Relaxed structures from a DFT study of these cases:
- an O vacancy near the interface of amorphous Al2O3 on amorphous InGaZnO4
- an O vacancy with added H near the interface of amorphous Al2O3 on amorphous InGaZnO4

They can include metastable forms and reference structures, such as a clean host or a free molecule. Learned potentials proposed many of the starting structures, and made any amorphous part.

A periodic cell (Al52Ga20HIn20O157Zn20, net moment 1 μB), relaxed in r2SCAN:
270
Lattice="11 0 0 0 11 0 0 0 25.6374" pbc="T T T"
O 7.567 9.496 0.21
O 0.271 9.909 0.208
Ga 8.281 3.769 0.33
In 2.532 3.948 0.535
O 5.665 7.168 0.605
Zn 6.987 0.275 0.726
Zn 3.551 0.545 0.701
In 9.406 9.089 1.048
Ga 5.662 5.292 1.103
O 8.944 5.346 1.091
In 3.551 7.518 1.085
O 1.373 7.72 1.116
O 5.827 3.226 1.18
In 10.933 6.141 1.183
O 3.809 5.391 1.311
O 9.067 2.666 1.599
Zn 10.97 2.879 1.648
O 3.329 9.802 1.579
O 0.382 0.957 1.722
O 3.061 2.199 1.654
Zn 1.449 9.649 1.835
O 0.921 4.463 2.166
O 5.793 0.292 2.333
O 8.76 10.625 2.416
O 9.633 7.549 2.524
Ga 5.771 2.12 2.586
O 6.372 5.554 2.861
Zn 8.428 5.829 2.969
Ga 10.339 0.296 3.079
O 4.279 7.693 3.083
Ga 2.82 2.027 3.456
Zn 8.843 2.88 3.515
O 0.377 9.727 3.482
In 4.246 9.873 3.49
O 1.034 6.711 3.677
O 7.149 2.091 3.81
O 4.571 2.687 3.9
Zn 4.971 4.702 3.998
Ga 1.312 4.871 3.978
Ga 10.72 7.977 3.972
O 2.878 0.353 4.148
In 7.354 10.925 4.125
O 9.364 4.56 4.238
O 1.585 3.006 4.345
Zn 2.855 7.115 4.279
In 6.017 7.324 4.3
O 6.008 9.388 4.448
O 10.083 1.471 4.463
O 3.182 5.186 4.572
O 7.926 6.887 4.976
Zn 1.575 10.186 5.041
O 2.938 8.834 5.126
O 8.761 10.057 5.439
Ga 5.693 2.432 5.514
O 6.167 4.234 5.527
Zn 0.115 2.963 5.671
O 10.651 8.133 5.772
O 6.549 0.888 5.925
O 0.838 4.926 5.905
In 8.289 4.982 5.958
O 5.037 6.829 6.125
In 2.777 4.095 6.426
In 9.752 0.549 6.457
O 4.12 2.362 6.599
In 8.645 8.241 6.57
O 0.814 10.765 6.737
Zn 0.274 6.549 6.757
In 3.861 8.305 6.941
O 9.704 2.641 7.008
Zn 2.714 0.947 7.104
O 1.483 2.545 7.181
O 4.118 10.415 7.322
Zn 5.655 5.404 7.359
O 9.386 6.316 7.386
O 1.731 7.694 7.622
In 6.325 10.832 7.666
O 7.413 4.434 7.785
O 7.019 8.828 7.785
Ga 0.801 9.308 7.902
O 8.415 0.42 8.114
O 4.007 4.537 8.072
In 8.073 2.554 8.487
O 6.06 1.874 8.631
Ga 4.4 2.719 8.553
O 10.106 9.058 8.642
In 0.236 3.062 8.803
Zn 8.51 5.528 9.014
O 3.299 1.195 9.135
O 4.182 8.337 9.057
Ga 3.85 10.238 9.23
O 5.949 6.125 9.258
O 1.934 9.784 9.362
O 10.899 1.165 9.627
O 9.415 3.817 9.627
Zn 2.257 7.627 9.586
In 6.307 8.162 9.645
O 5.658 10.406 9.854
O 1.733 3.888 9.983
In 9.329 10.891 9.95
Zn 1.608 0.536 10.127
Ga 9.993 7.896 10.144
O 8.325 7.063 10.241
Ga 4.694 5.279 10.284
O 4.576 3.406 10.386
O 0.509 6.936 10.394
Zn 6.094 1.301 10.549
O 8.049 1.486 10.582
O 3.214 6.405 10.756
Ga 2.908 2.98 11.167
O 9.773 9.363 11.32
In 9.206 2.836 11.649
In 1.281 5.339 11.56
O 2.199 1.388 11.722
O 3.409 9.349 11.825
Zn 7.532 6.24 11.933
O 5.453 5.914 11.991
Ga 4.246 7.498 11.964
O 5.92 8.472 11.971
O 10.971 3.706 12.141
O 5.239 1.226 12.256
Zn 5.059 10.322 12.313
O 8.158 4.511 12.409
O 2.866 4.21 12.515
O 10.154 1.137 12.813
Ga 0.982 1.287 13.076
Ga 9.824 8.895 13.098
O 8.336 7.692 13.246
Ga 2.32 9.127 13.314
Zn 4.384 4.878 13.388
O 0.591 8.259 13.416
O 3.292 7.348 13.511
Ga 5.949 2.043 13.696
O 0.685 5.566 13.671
Ga 6.727 8.425 13.743
O 7.801 2.184 13.837
Al 0.04 3.974 13.878
O 1.542 10.753 13.927
O 5.897 3.852 14.033
Al 7.794 4.038 14.062
O 6.296 10.174 14.059
O 1.034 2.603 14.344
Al 0.719 6.966 14.637
O 9.516 9.903 14.59
In 9.331 1.032 14.784
O 9.526 3.866 14.83
O 7.506 5.528 15.093
O 3.139 9.227 15.114
O 5.79 7.578 15.236
O 4.155 5.693 15.34
Al 3.676 7.504 15.318
O 5.345 1.442 15.385
O 10.272 7.229 15.594
Al 6.219 10.924 15.649
Al 1.969 10.432 15.654
O 3.105 3.397 15.846
Al 5.846 5.663 15.814
O 2.017 6.772 15.775
Al 8.728 6.469 16.007
Al 1.441 2.52 16.097
Al 2.522 5.051 16.109
Al 9.869 8.958 16.053
O 7.859 0.279 16.227
O 2.28 0.992 16.31
O 10.573 1.858 16.436
Al 4.626 2.748 16.417
O 0.747 4.256 16.394
O 8.235 8.196 16.373
O 0.496 9.658 16.393
Al 9.902 3.565 16.643
O 5.772 4.089 16.786
O 5.562 9.751 16.779
Al 6.538 8.207 16.888
O 8.119 2.813 17.179
O 9.007 5.146 17.19
O 4.02 7.67 17.303
O 6.688 6.341 17.424
Al 7.351 4.35 17.532
O 2.755 10.162 17.719
Al 7.927 1.164 17.752
Al 4.227 9.322 17.841
O 4.311 1.938 17.937
O 2.647 5.215 17.883
O 1.568 2.523 18.107
Al 1.015 9.57 18.101
Al 2.663 1.041 18.156
Al 2.795 6.882 18.341
O 10.327 3.475 18.505
Al 1.181 4.302 18.475
O 6.506 0.574 18.639
O 1.42 7.939 18.589
O 10.191 9.058 18.567
O 9.337 0.802 18.747
Al 10.912 1.771 18.674
O 6.763 8.547 18.678
O 0.161 5.754 18.843
O 0.864 0.175 18.861
Al 9.56 5.016 19.148
Al 7.214 6.901 19.124
H 7.62 4.537 19.171
O 8.921 6.743 19.323
Al 10.716 7.425 19.259
Al 5.13 1.54 19.474
O 4.582 9.347 19.636
Al 9.486 10.29 19.652
Al 6.389 10.014 19.768
O 3.361 0.879 19.898
O 3.518 6.72 19.965
O 1.832 4.25 20.298
O 6.021 6.258 20.275
O 6.001 2.881 20.449
O 0.421 1.891 20.478
O 7.992 10.168 20.504
Al 0.953 0.181 20.743
Al 4.869 7.729 20.761
O 2.054 9.746 20.842
O 5.598 0.385 20.87
O 9.706 4.695 20.903
Al 5.939 4.612 21.014
Al 2.875 5.475 21.032
O 0.07 7.47 20.988
Al 3.744 10.447 20.951
O 10.427 10.349 21.096
Al 1.267 3.022 21.45
O 6.245 8.702 21.429
O 4.262 4.562 21.697
Al 6.59 1.662 21.846
Al 0.014 5.785 21.799
Al 1.636 8.179 21.775
O 3.624 8.272 21.992
O 1.793 6.301 22.138
Al 7.581 9.611 22.135
O 8.245 2.348 22.261
O 7.143 4.851 22.341
Al 8.844 4.207 22.391
O 2.631 2.45 22.508
O 0.989 0.426 22.553
O 0.405 4.01 22.613
O 3.868 10.944 22.75
Al 10.584 10.232 22.89
O 6.951 0.091 22.997
Al 4.061 3.346 22.981
O 9.723 5.947 23.047
O 9.04 9.077 22.998
O 5.575 2.434 23.115
Al 2.452 0.838 23.315
O 0.741 8.836 23.267
O 5.029 6.44 23.49
Al 4.138 7.903 23.625
Al 6.569 5.775 23.761
Al 9.259 7.463 23.77
Al 5.333 10.825 23.767
Al 8.711 1.752 23.889
O 9.981 0.538 24.183
O 9.302 3.56 24.196
O 7.566 7.176 24.216
O 5.35 9.115 24.239
Al 0.092 3.938 24.326
O 4.023 3.466 24.723
O 2.816 8.024 24.744
O 2.15 0.537 24.977
Al 5.697 2.649 25.04
Al 1.033 8.379 25.009
O 6.666 4.604 25.108
O 5.185 0.824 25.227
O 7.489 1.964 25.174
O 0.972 5.161 25.203
O 10.256 7.653 25.219
Al 6.548 8.242 25.219
O 0.57 2.575 25.328
Al 0.438 0.743 25.503

A periodic cell (Al52Ga20HIn20O157Zn20, charge +1), relaxed in r2SCAN:
270
Lattice="11 0 0 0 11 0 0 0 25.6374" pbc="T T T"
O 7.565 9.452 0.231
O 0.303 9.891 0.235
Ga 8.294 3.801 0.349
In 2.562 3.925 0.505
O 5.681 7.109 0.601
Zn 6.964 0.249 0.66
Zn 3.588 0.535 0.706
Ga 5.677 5.259 1.117
O 8.941 5.37 1.121
In 3.567 7.479 1.077
O 1.391 7.699 1.133
In 9.421 9.079 1.055
O 5.876 3.223 1.174
In 10.948 6.13 1.197
O 3.823 5.355 1.321
O 3.095 2.194 1.643
O 9.096 2.677 1.585
Zn 10.997 2.875 1.63
O 3.362 9.772 1.553
O 0.42 0.962 1.728
Zn 1.489 9.618 1.845
O 0.933 4.452 2.175
O 5.798 0.283 2.284
O 8.816 10.6 2.441
O 9.661 7.547 2.541
Ga 5.814 2.101 2.576
O 6.389 5.537 2.88
Zn 8.448 5.833 3.006
Ga 10.392 0.286 3.088
O 4.311 7.675 3.073
Ga 2.853 2.018 3.445
Zn 8.874 2.864 3.506
O 0.425 9.719 3.492
In 4.291 9.857 3.457
O 1.066 6.703 3.685
O 7.198 2.04 3.785
O 4.611 2.661 3.892
Zn 5.003 4.675 4.016
Ga 1.347 4.861 3.973
Ga 10.758 7.975 3.977
O 2.909 0.329 4.096
In 7.406 10.906 4.126
O 9.368 4.536 4.259
Zn 2.889 7.105 4.273
In 6.038 7.308 4.304
O 1.637 2.995 4.369
O 6.056 9.372 4.404
O 10.123 1.458 4.474
O 3.213 5.176 4.566
O 7.942 6.869 4.992
Zn 1.633 10.184 5.04
O 2.984 8.822 5.116
Ga 5.685 2.395 5.531
O 6.191 4.187 5.539
O 8.787 10.057 5.479
Zn 0.117 2.968 5.673
O 10.669 8.12 5.772
O 6.562 0.861 5.916
O 0.852 4.916 5.89
In 8.297 4.958 5.978
O 5.062 6.817 6.128
In 2.781 4.053 6.396
In 9.778 0.553 6.486
O 4.107 2.317 6.589
In 8.681 8.231 6.599
Zn 0.298 6.538 6.75
O 0.846 10.755 6.724
In 3.881 8.292 6.942
O 9.684 2.643 6.995
Zn 2.698 0.938 7.137
O 1.466 2.546 7.198
O 4.128 10.401 7.308
Zn 5.654 5.399 7.392
O 9.413 6.294 7.387
O 1.752 7.69 7.613
In 6.349 10.818 7.665
O 7.421 4.448 7.807
O 7.034 8.806 7.787
Ga 0.822 9.303 7.902
O 3.999 4.512 8.021
O 8.433 0.414 8.136
In 8.079 2.558 8.498
O 6.068 1.883 8.613
Ga 4.402 2.724 8.554
O 10.118 9.04 8.602
In 0.255 3.063 8.846
Zn 8.534 5.527 9.031
O 3.319 1.182 9.135
O 4.193 8.331 9.051
Ga 3.868 10.228 9.213
O 5.933 6.12 9.279
O 1.951 9.776 9.357
O 10.953 1.111 9.526
O 9.427 3.808 9.636
Zn 2.268 7.606 9.584
In 6.309 8.155 9.658
O 5.689 10.405 9.801
O 1.735 3.897 10.024
In 9.354 10.933 9.988
Ga 10.008 7.9 10.123
Zn 1.642 0.522 10.152
O 8.335 7.077 10.223
O 4.573 3.424 10.375
Ga 4.721 5.29 10.369
O 0.51 6.924 10.381
Zn 6.098 1.282 10.531
O 8.051 1.509 10.573
O 3.223 6.419 10.775
Ga 2.928 3.002 11.206
O 9.802 9.377 11.284
In 1.278 5.347 11.607
O 2.184 1.416 11.729
In 9.15 2.867 11.709
O 3.397 9.37 11.84
O 5.912 8.505 11.927
O 5.465 5.939 12.031
Zn 7.545 6.296 11.969
Ga 4.25 7.525 11.977
O 5.213 1.264 12.217
O 10.929 3.736 12.178
O 8.12 4.555 12.427
Zn 5.014 10.358 12.368
O 2.901 4.241 12.538
O 10.128 1.129 12.752
Ga 0.949 1.293 13.07
Ga 9.827 8.92 13.076
O 8.316 7.765 13.188
Ga 2.301 9.118 13.324
O 0.579 8.248 13.405
Zn 4.378 4.958 13.481
O 3.308 7.339 13.521
Ga 5.934 2.082 13.659
O 0.685 5.567 13.701
Ga 6.707 8.466 13.736
O 7.791 2.223 13.768
Al 10.991 3.996 13.928
O 1.498 10.751 13.906
O 6.283 10.237 14.008
O 5.876 3.867 14.095
Al 7.755 4.1 14.095
O 0.938 2.581 14.364
O 9.506 9.952 14.543
Al 0.695 6.972 14.666
In 9.321 1.087 14.759
O 9.463 3.858 14.863
O 7.478 5.595 15.097
O 3.103 9.243 15.102
O 5.75 7.702 15.191
O 5.3 1.464 15.328
Al 3.725 7.532 15.329
O 4.211 5.718 15.42
O 10.216 7.25 15.558
Al 1.919 10.438 15.639
Al 6.187 10.964 15.612
O 3.051 3.411 15.803
O 2.03 6.789 15.768
Al 5.9 5.591 15.973
Al 9.835 8.974 15.985
Al 1.377 2.546 16.114
Al 2.514 5.073 16.119
Al 8.674 6.479 16.104
O 7.831 0.338 16.176
O 2.189 0.999 16.301
Al 4.543 2.723 16.376
O 0.726 4.283 16.391
O 8.219 8.266 16.378
O 0.448 9.666 16.393
O 10.47 1.909 16.483
Al 9.815 3.645 16.703
O 5.524 9.818 16.757
O 5.666 4.046 16.918
Al 6.504 8.279 16.858
O 9.111 5.225 17.237
O 4.006 7.728 17.317
O 8.006 2.806 17.436
O 6.618 6.5 17.395
O 2.723 10.173 17.721
Al 7.933 1.096 17.756
Al 4.219 9.38 17.845
O 4.253 1.852 17.869
O 2.633 5.231 17.892
Al 2.607 1.026 18.149
O 1.546 2.536 18.102
Al 0.977 9.584 18.105
Al 6.833 3.815 18.206
Al 2.783 6.909 18.324
O 10.324 3.502 18.531
Al 1.161 4.314 18.486
O 6.473 0.552 18.603
O 1.406 7.955 18.587
O 10.212 9.09 18.638
Al 10.877 1.792 18.666
O 6.757 8.644 18.682
O 9.326 0.772 18.773
O 0.862 0.204 18.864
O 0.193 5.773 18.951
Al 9.535 5.084 19.075
Al 7.226 6.97 19.052
H 7.649 4.826 19.209
O 8.93 6.83 19.317
Al 10.716 7.454 19.283
Al 5.104 1.576 19.416
O 5.937 3.284 19.734
O 4.579 9.429 19.67
Al 9.465 10.282 19.699
Al 6.394 10.087 19.778
O 3.385 0.864 19.915
O 3.523 6.747 19.953
O 1.864 4.216 20.29
O 6.036 6.387 20.261
O 0.397 1.904 20.486
O 7.976 10.178 20.563
Al 0.903 0.201 20.746
Al 4.861 7.778 20.742
O 1.965 9.725 20.823
O 5.76 0.684 20.867
Al 5.946 4.725 20.895
O 9.675 4.723 20.865
Al 3.615 10.387 20.944
Al 2.889 5.465 20.985
O 0.035 7.502 21.026
O 10.389 10.389 21.149
Al 1.277 3.018 21.443
O 6.176 8.778 21.481
O 4.304 4.536 21.62
Al 10.995 5.782 21.734
Al 1.602 8.159 21.778
O 3.589 8.298 21.988
Al 6.739 1.483 22.084
O 1.788 6.277 22.091
Al 7.589 9.547 22.164
O 8.316 2.303 22.323
O 7.142 4.823 22.267
Al 8.873 4.229 22.367
O 2.655 2.47 22.513
O 1.016 0.431 22.555
O 0.371 3.989 22.592
O 3.885 10.939 22.698
Al 4.109 3.357 22.94
Al 10.604 10.229 22.919
O 9.728 5.924 23.039
O 9.056 9.058 23.03
O 5.65 2.485 23.058
O 6.926 10.976 23.084
Al 2.481 0.856 23.305
O 0.756 8.835 23.291
O 5.022 6.397 23.439
Al 4.114 7.847 23.605
Al 6.57 5.739 23.711
Al 9.27 7.436 23.776
Al 5.282 10.73 23.785
Al 8.84 1.809 23.977
O 10.039 0.531 24.232
O 9.337 3.587 24.244
O 7.559 7.149 24.182
Al 0.131 3.95 24.316
O 5.302 9.048 24.289
O 4.071 3.464 24.69
O 2.808 7.946 24.742
O 2.196 0.517 24.967
Al 5.743 2.663 25.012
Al 1.042 8.352 25.021
O 6.691 4.575 25.071
O 5.188 0.825 25.177
O 7.516 1.935 25.163
O 1.001 5.162 25.21
O 10.262 7.633 25.233
Al 6.553 8.195 25.224
O 0.623 2.574 25.314
Al 0.494 0.726 25.517

A periodic cell (Al52Ga20HIn20O157Zn20, charge +1), relaxed in r2SCAN:
270
Lattice="11 0 0 0 11 0 0 0 25.6374" pbc="T T T"
O 5.705 7.014 0.233
O 0.291 9.943 0.226
Ga 8.416 3.745 0.256
O 7.571 9.584 0.394
In 2.546 3.933 0.5
Zn 6.878 0.363 0.606
Zn 3.647 0.531 0.678
In 3.603 7.501 1.002
O 9.045 5.321 1.081
In 0.005 6.147 1.112
O 1.451 7.725 1.059
In 9.46 9.109 1.117
O 5.734 3.167 1.231
Ga 5.651 5.152 1.236
O 3.818 5.399 1.321
O 3.399 9.723 1.482
O 3.057 2.196 1.603
O 9.055 2.631 1.585
Zn 10.959 2.89 1.618
O 0.413 0.984 1.728
Zn 1.532 9.664 1.802
O 5.569 0.313 2.075
O 0.943 4.45 2.143
O 9.738 7.507 2.529
Ga 5.795 2.034 2.612
O 8.927 10.499 2.654
O 6.439 5.555 2.898
Zn 8.534 5.766 2.936
O 4.483 7.694 2.978
Ga 10.497 0.296 3.16
Ga 2.889 1.991 3.404
In 4.419 9.872 3.363
Zn 8.848 2.788 3.507
O 0.532 9.697 3.486
O 1.199 6.701 3.63
O 7.184 1.894 3.794
O 4.631 2.642 3.926
Ga 1.401 4.846 3.93
Ga 10.866 7.938 3.944
O 2.982 0.288 4.025
Zn 5.08 4.669 4.103
O 9.318 4.484 4.236
Zn 3.034 7.093 4.186
O 1.694 2.968 4.347
In 6.16 7.368 4.315
O 6.214 9.44 4.32
In 7.677 10.897 4.406
O 10.108 1.468 4.503
O 3.265 5.162 4.544
Zn 1.765 10.107 5.004
O 8.024 6.902 5.055
O 3.158 8.783 5.085
Ga 5.72 2.317 5.553
Zn 0.094 2.844 5.617
O 6.25 4.107 5.567
O 10.775 8.052 5.738
O 0.838 4.833 5.811
O 8.969 10.117 5.832
In 8.324 4.966 5.973
O 6.686 0.873 6.069
O 5.163 6.76 6.096
In 2.775 3.955 6.309
O 4.111 2.23 6.559
Zn 0.373 6.456 6.697
In 8.813 8.197 6.704
O 1.038 10.653 6.731
In 3.997 8.23 6.942
In 9.983 0.454 7.036
Zn 2.745 0.84 7.103
O 9.719 2.574 7.111
O 1.467 2.482 7.158
Zn 5.669 5.324 7.396
O 9.507 6.213 7.386
O 4.233 10.323 7.357
O 1.884 7.552 7.572
O 7.47 4.446 7.819
O 7.058 8.758 7.823
Ga 0.941 9.147 7.838
In 6.407 10.791 7.801
O 3.975 4.451 7.959
O 10.216 8.875 8.444
O 8.399 0.372 8.472
Ga 4.342 2.677 8.518
O 6.022 1.892 8.627
In 8.043 2.561 8.551
In 0.252 3.053 8.781
Zn 8.606 5.512 9.027
O 3.293 1.129 9.083
O 4.243 8.252 9.077
O 10.907 0.977 9.238
Ga 3.878 10.142 9.248
O 5.929 6.035 9.289
O 1.979 9.68 9.345
Zn 2.289 7.482 9.563
O 9.486 3.828 9.688
In 6.343 8.075 9.662
O 5.635 10.418 9.941
Zn 1.603 0.489 9.986
O 1.652 3.882 10.058
Ga 10.026 7.914 10.053
O 8.353 7.055 10.211
In 9.33 0.202 10.427
O 4.495 3.374 10.377
Ga 4.716 5.232 10.38
O 0.498 6.887 10.37
Zn 5.967 1.421 10.559
O 7.896 1.775 10.66
O 3.209 6.328 10.792
Ga 2.857 2.992 11.227
O 9.766 9.34 11.239
O 2.096 1.375 11.602
In 1.177 5.295 11.645
In 9.137 3.042 11.732
O 3.426 9.306 11.8
O 5.934 8.409 11.921
O 5.447 5.858 12.048
Zn 7.532 6.352 11.979
Ga 4.245 7.467 11.959
Zn 5.074 10.322 12.222
O 10.035 0.967 12.342
O 5.136 1.259 12.266
O 0.011 3.519 12.371
O 8.14 4.657 12.538
O 2.81 4.173 12.628
Ga 0.806 1.256 12.878
Ga 9.809 8.916 13.039
O 8.302 7.776 13.227
Ga 2.291 9.092 13.257
O 0.553 8.255 13.379
Zn 4.36 4.905 13.487
O 3.293 7.291 13.493
O 0.365 5.607 13.581
Ga 5.943 2.028 13.68
O 7.81 2.205 13.732
Ga 6.673 8.455 13.752
O 1.456 10.739 13.765
O 6.301 10.24 13.974
O 5.86 3.815 14.168
Al 10.974 3.966 14.159
Al 7.707 4.097 14.151
O 0.453 2.167 14.436
O 9.486 10.011 14.487
Al 0.611 6.955 14.608
In 9.366 1.142 14.752
O 9.331 3.782 14.982
O 3.006 9.215 15.067
O 7.419 5.557 15.198
O 5.68 7.708 15.168
Al 3.677 7.496 15.29
O 5.318 1.428 15.356
O 4.181 5.655 15.452
O 10.164 7.28 15.548
Al 1.799 10.429 15.508
Al 6.206 10.926 15.597
O 1.982 6.719 15.654
O 3.016 3.31 15.766
O 0.739 4.235 15.848
Al 9.753 9.002 15.938
Al 2.446 4.997 16.031
Al 1.281 2.482 16.095
Al 5.844 5.468 16.074
Al 8.648 6.485 16.123
O 7.842 0.365 16.174
O 2.082 0.935 16.288
O 0.364 9.69 16.346
Al 4.495 2.641 16.394
O 8.146 8.267 16.366
O 10.377 1.941 16.674
O 5.483 9.793 16.719
Al 9.554 3.59 16.813
Al 6.425 8.234 16.849
O 5.561 3.962 17.081
O 9.173 5.284 17.291
O 3.904 7.717 17.259
O 6.51 6.479 17.425
O 7.932 2.838 17.544
Al 7.881 1.083 17.775
O 2.357 5.226 17.82
Al 4.154 9.374 17.779
O 2.645 10.133 17.753
O 4.175 1.729 17.855
O 1.506 2.583 18.033
Al 2.505 0.981 18.128
Al 0.906 9.579 18.057
Al 2.674 6.896 18.25
Al 6.682 3.702 18.434
O 1.25 7.885 18.482
O 6.429 0.458 18.575
Al 10.812 1.813 18.603
O 10.346 3.592 18.555
O 10.157 9.133 18.617
Al 1.155 4.256 18.748
O 6.641 8.586 18.69
O 0.793 0.23 18.81
O 9.255 0.837 18.826
Al 7.153 6.923 19.067
H 7.475 4.888 19.195
Al 9.464 5.1 19.166
O 8.881 6.849 19.281
Al 10.624 7.506 19.32
Al 5.009 1.388 19.389
O 0.186 5.726 19.447
O 4.505 9.467 19.603
Al 9.462 10.33 19.691
O 3.497 6.764 19.849
Al 6.37 10.048 19.802
O 3.277 0.841 19.936
O 6.034 2.864 19.895
O 2.043 4.114 20.323
O 0.422 1.972 20.419
O 6.011 6.557 20.412
O 7.981 10.1 20.495
Al 4.794 7.931 20.605
Al 0.902 0.264 20.704
O 1.884 9.728 20.765
O 5.708 0.557 20.891
O 9.391 4.749 20.921
Al 2.854 5.534 20.956
O 10.876 7.678 21.048
Al 3.548 10.358 20.96
O 10.36 10.521 21.135
Al 6.557 2.032 21.512
Al 1.29 2.999 21.489
O 6.1 8.946 21.484
Al 10.883 5.837 21.577
Al 1.481 8.215 21.744
O 4.236 4.721 21.773
Al 5.756 5.624 21.842
O 1.693 6.376 21.942
O 3.573 8.379 21.899
Al 7.608 9.64 22.14
O 8.156 2.462 22.213
O 1.029 0.494 22.514
O 0.365 4.059 22.506
Al 8.762 4.323 22.512
O 2.638 2.494 22.58
O 7.121 5.058 22.733
O 3.852 10.945 22.683
O 5.569 2.497 22.919
Al 4.072 3.399 22.947
Al 10.587 10.302 22.89
O 9.773 6.026 23.006
O 9.074 9.114 22.982
O 7.164 0.11 23.132
O 5.221 6.636 23.237
Al 2.477 0.861 23.33
O 0.76 8.92 23.28
Al 4.2 8.089 23.52
Al 5.402 10.966 23.583
Al 8.425 1.445 23.7
Al 9.35 7.525 23.751
O 9.937 0.551 24.133
O 9.309 3.702 24.198
Al 0.095 3.971 24.241
O 5.407 9.252 24.215
Al 6.572 5.997 24.253
O 7.682 7.35 24.332
O 4.121 3.605 24.679
O 2.885 8.02 24.652
O 2.164 0.54 24.983
O 5.155 0.936 25.049
Al 5.719 2.73 25.046
Al 1.081 8.424 24.991
O 7.469 2.006 25.121
O 1.045 5.15 25.144
O 10.318 7.695 25.228
Al 6.596 8.416 25.241
O 0.565 2.601 25.284
O 6.698 4.588 25.294
Al 0.443 0.779 25.498
